Relaxed surfaces of CuSO4 (Pnma)

Miller indices refer to the conventional cell with roughly a = 8.4 Å, b = 6.7 Å, c = 4.8 Å. A slab's termination, or an adsorbate's site, needn't be the most stable one. Unless it was free, the lattice is the bulk crystal's, which may come from another functional.

A (011) slab (12 Cu, 48 O and 12 S atoms), relaxed in r2SCAN:
72
Lattice="8.2586 0 0 0 8.3856 0 0 0 25.9469" pbc="T T F"
O 0.719 7.279 7.053
O 4.777 5.097 7.249
Cu 6.509 4.936 7.969
O 6.804 7.013 8.144
O 2.591 5.353 8.182
S 0.067 6.841 8.226
S 3.988 5.75 8.333
O 4.086 7.221 8.26
O 2.278 1.254 8.432
O 6.555 3.036 8.382
O 0.062 5.272 8.358
Cu 5.514 8.254 9.08
Cu 1.464 4.167 9.18
O 0.597 7.338 9.494
O 4.595 5.313 9.62
O 7.047 1.067 9.663
S 2.884 1.526 9.694
S 7.034 2.596 9.72
O 4.319 1.145 9.832
O 2.956 3.086 9.833
O 0.183 2.973 9.958
O 6.196 3.08 10.8
Cu 0.073 0.069 10.948
O 2.15 1.005 10.861
Cu 4.118 4.123 11.047
O 6.142 7.231 11.037
O 1.98 5.278 11.146
O 3.937 7.231 12.016
O 8.028 5.329 12.089
S 5.337 6.804 12.172
O 5.286 5.274 12.258
S 1.171 5.754 12.253
O 1.146 7.279 12.269
O 7.754 1.158 12.405
O 3.557 3.049 12.521
Cu 2.71 0.031 12.888
Cu 6.802 4.223 13.063
O 5.955 7.242 13.431
O 1.758 5.35 13.547
O 4.226 1.081 13.694
S 0.082 1.561 13.699
O 0.107 3.086 13.683
S 4.175 2.612 13.78
O 1.483 1.136 13.863
O 5.574 3.038 13.935
O 7.532 1.085 14.806
O 3.37 3.038 14.915
Cu 5.393 8.316 14.905
Cu 1.18 4.262 15.004
O 7.361 5.198 15.09
O 3.315 7.272 15.152
O 1.07 7.166 15.994
O 5.192 5.338 16.119
O 6.555 7.278 16.119
S 2.478 6.789 16.232
O 4.916 1.12 16.332
O 2.465 5.26 16.289
S 6.627 5.718 16.257
O 0.655 3.145 16.457
Cu 8.047 8.359 16.771
Cu 3.997 4.061 16.871
O 7.233 5.447 17.52
O 1.191 1.079 17.594
S 5.523 1.557 17.619
O 2.956 7.229 17.57
S 1.186 2.648 17.726
O 5.426 3.028 17.692
O 6.92 1.16 17.77
O 2.707 2.819 17.808
Cu 3.003 0.743 17.982
O 4.734 0.904 18.703
O 0.534 3.086 18.898

A (110) slab (8 Cu, 32 O and 8 S atoms), relaxed in r2SCAN:
48
Lattice="4.8766 0 0 0 10.7118 0 0 0 25.1115" pbc="T T F"
O 0.988 8.766 7.026
O 4.053 10.194 7.764
S 0.438 9.498 8.121
O 4.355 4.812 8.224
O 3.825 2.472 8.27
Cu 3.007 0.777 8.757
O 1.327 10.472 8.793
Cu 4.733 6.537 8.897
S 4.512 3.548 9.03
O 1.036 3.231 9.249
O 0.086 8.44 9.23
O 1.644 6.084 9.572
O 3.864 3.796 10.345
O 2.635 1.357 10.651
O 3.628 6.717 10.723
S 2.197 6.428 10.892
O 3.349 9.824 10.898
Cu 2.235 3.295 11.142
Cu 4.871 8.71 11.244
O 1.523 7.564 11.54
S 2.596 0.173 11.611
O 2.013 5.237 11.816
O 1.221 10.483 11.85
O 0.815 2.667 12.265
O 3.254 0.615 12.846
O 3.659 3.511 13.262
O 4.452 8.757 13.296
S 0.158 3.109 13.5
O 3.962 6.43 13.572
Cu 2.433 5.284 13.867
Cu 4.673 10.699 13.97
O 0.911 4.17 14.213
S 4.636 7.566 14.219
O 1.19 7.277 14.389
O 0.196 1.925 14.46
O 1.426 10.198 14.767
O 4.082 7.911 15.539
O 3.475 0.051 15.862
O 2.524 5.554 15.882
S 2.074 10.446 16.081
Cu 2.294 7.457 16.215
O 3.766 3.522 16.319
Cu 0.569 2.506 16.355
O 1.386 0.81 16.842
O 1.916 9.182 16.887
S 2.876 4.496 16.99
O 1.614 3.8 17.348
O 3.426 5.228 18.086

A (021) slab (16 Cu, 64 O and 16 S atoms), relaxed in r2SCAN:
96
Lattice="8.3856 0 0 0 11.813 0 0 0 26.8719" pbc="T T F"
O 0.685 11.307 7.666
O 7.611 6.055 8.042
O 7.288 8.45 8.208
O 2.971 8.49 8.265
O 2.92 0 8.548
O 5.444 6.97 8.705
S 1.436 0.164 8.757
S 6.909 7.153 8.78
O 1.08 1.542 8.999
Cu 0.096 9.799 8.991
Cu 7.677 4.559 9.2
O 5.199 1.855 9.369
O 5.559 4.286 9.435
O 1.179 4.674 9.688
S 2.75 8.4 9.668
O 1.232 8.394 9.926
Cu 4.427 5.815 9.954
O 1.082 11.121 9.957
S 5.738 2.932 10.132
O 7.288 2.939 10.143
Cu 3.942 11.409 10.071
O 7.283 6.983 10.216
O 3.17 7.139 10.343
O 3.378 9.51 10.443
O 7.159 9.845 10.709
O 7.145 0.447 10.931
O 3.131 4.546 11.089
S 1.603 4.584 11.107
O 3.073 0.963 11.276
Cu 0.085 1.802 11.284
Cu 0.155 7.758 11.421
O 5.306 2.971 11.524
S 6.753 10.979 11.525
O 5.219 11.019 11.564
O 1.181 3.317 11.738
O 1.122 5.709 11.896
O 5.352 5.928 12.049
O 5.36 8.335 12.31
O 1.09 0.679 12.604
O 1.176 8.852 12.61
S 2.631 0.766 12.657
Cu 4.131 3.88 12.744
Cu 4.176 9.799 12.766
S 5.79 7.048 12.869
O 7.324 7.107 12.921
O 7.195 10.821 12.921
O 3.058 11.293 13.248
O 7.233 2.01 13.383
O 3.04 1.88 13.493
O 7.25 4.411 13.629
O 3.001 4.881 13.955
O 3.131 8.597 13.956
S 1.597 8.656 14.008
Cu 8.323 0.01 14.132
Cu 8.368 5.905 14.112
S 6.824 3.124 14.22
O 5.282 3.211 14.272
O 5.369 6.851 14.267
O 1.167 7.369 14.567
O 1.159 9.776 14.827
O 5.314 9.994 14.979
O 5.373 0.573 15.138
O 1.025 4.685 15.313
O 1.111 0.92 15.353
S 2.559 4.724 15.351
Cu 4.347 7.944 15.456
Cu 4.277 2.088 15.593
O 7.266 2.928 15.601
S 5.794 11.119 15.769
O 7.322 11.157 15.787
O 2.952 3.443 15.945
O 2.966 5.858 16.166
O 7.57 6.193 16.434
O 7.362 8.564 16.534
S 1.543 0.959 16.745
O 3.094 0.952 16.734
O 3.088 8.719 16.66
Cu 8.135 4.294 16.807
O 5.273 4.582 16.92
Cu 0.232 9.889 16.923
O 5.424 7.309 16.951
S 6.941 7.303 17.209
O 5.37 11.028 17.187
O 1.365 11.418 17.441
O 1.006 2.036 17.508
Cu 3.483 11.144 17.677
O 5.272 2.348 17.877
Cu 4.288 5.904 17.885
S 5.628 3.726 18.119
S 2.715 8.55 18.096
O 1.25 8.734 18.172
O 7.112 3.89 18.329
O 7.163 7.214 18.611
O 3.093 7.253 18.668
O 3.418 9.648 18.834
O 4.877 4.396 19.21

A (101) slab (12 Cu, 48 O and 12 S atoms), relaxed in r2SCAN:
72
Lattice="6.6651 0 0 0 9.7004 0 0 0 26.7867" pbc="T T F"
O 4.291 3.573 6.335
O 5.435 1.419 6.748
S 5.089 2.8 7.222
O 6.398 3.469 7.562
O 4.829 6.051 7.619
O 4.859 8.446 7.795
Cu 4.384 0.577 8.156
Cu 6.485 5.239 8.153
O 4.376 2.464 8.542
S 4.829 7.204 8.547
O 1.635 5.111 8.792
O 2.619 0.17 8.859
O 0.206 0.313 9.221
O 6.137 6.988 9.32
O 3.676 7.128 9.453
S 1.515 0.258 9.812
S 1.66 4.841 10.233
O 1.685 1.635 10.55
O 0.426 4.12 10.606
O 2.897 4.164 10.61
O 1.635 8.871 10.81
O 1.626 6.145 11.013
Cu 0.013 7.323 11.213
Cu 3.316 2.423 11.31
Cu 3.278 7.383 11.288
Cu 0.059 2.417 11.384
O 5.044 8.418 11.514
O 3.816 0.693 11.946
O 4.98 5.661 11.889
O 6.268 0.71 12.103
O 4.994 3.209 12.069
S 5.027 9.679 12.381
S 4.984 4.561 12.832
O 1.633 2.721 13.003
O 0.434 7.494 13.131
O 2.894 7.487 13.158
O 6.226 4.548 13.629
O 3.767 4.541 13.655
O 4.965 9.314 13.783
S 1.651 7.474 13.955
S 1.694 2.356 14.405
O 2.935 1.625 14.684
O 1.661 8.826 14.718
O 0.483 1.642 14.84
O 1.647 6.374 14.898
O 1.711 3.617 15.273
Cu 3.392 9.618 15.402
Cu 6.61 4.651 15.499
Cu 6.648 9.612 15.476
Cu 3.345 4.712 15.574
O 4.958 5.891 15.773
O 4.967 3.164 15.977
O 5.018 0.7 16.236
O 3.758 7.916 16.18
O 6.229 7.871 16.176
S 4.992 7.195 16.554
S 4.848 2.077 16.975
O 0.343 4.908 17.333
O 2.804 5.048 17.467
O 3.54 2.021 17.566
O 5.953 2.165 17.926
O 4.967 6.925 17.995
S 1.496 4.831 18.24
O 1.039 9.569 18.252
Cu 1.051 1.756 18.634
Cu 3.152 6.797 18.634
O 1.526 3.589 18.992
O 1.496 5.984 19.168
O 3.066 8.567 19.225
S 1.759 9.235 19.57
O 2.105 0.916 20.041
O 0.965 8.463 20.461
